Relaxed crystal structures

Li3SrOsN3 (R-3), relaxed in r2SCAN:
{"group": "R-3", "cell": {"a": 5.875, "c": 19.555}, "sites": [["Li", "18f", 0.0246, 0.3935, 0.3686], ["Sr", "6c", 0, 0, 0.1623], ["Os", "6c", 0, 0, 0.4387], ["N", "18f", 0.0041, 0.3072, 0.5935]]}

Sr2YOsO6 (P21/c), relaxed in r2SCAN:
{"group": "P2_1/n", "cell": {"a": 5.779, "b": 5.824, "c": 8.19, "beta": 89.68}, "sites": [["Os", "2a", 0, 0, 0], ["Y", "2d", 0, 0, 0.5], ["Sr", "4e", 0.5075, 0.9663, 0.2507], ["O", "4e", 0.0715, 0.0175, 0.2339], ["O", "4e", 0.7304, 0.1996, 0.0371], ["O", "4e", 0.1968, 0.2708, 0.9612]]}

SrOsOF4 (C2/c), relaxed in r2SCAN:
{"group": "C2/c", "cell": {"a": 9.393, "b": 6.914, "c": 7.457, "beta": 112.98}, "sites": [["Sr", "4e", 0, 0.5578, 0.25], ["Os", "4a", 0, 0, 0], ["O", "4e", 0, 0.9615, 0.25], ["F", "8f", -0.0222, 0.2879, 0.03], ["F", "8f", 0.2275, 1.0497, 0.118]]}
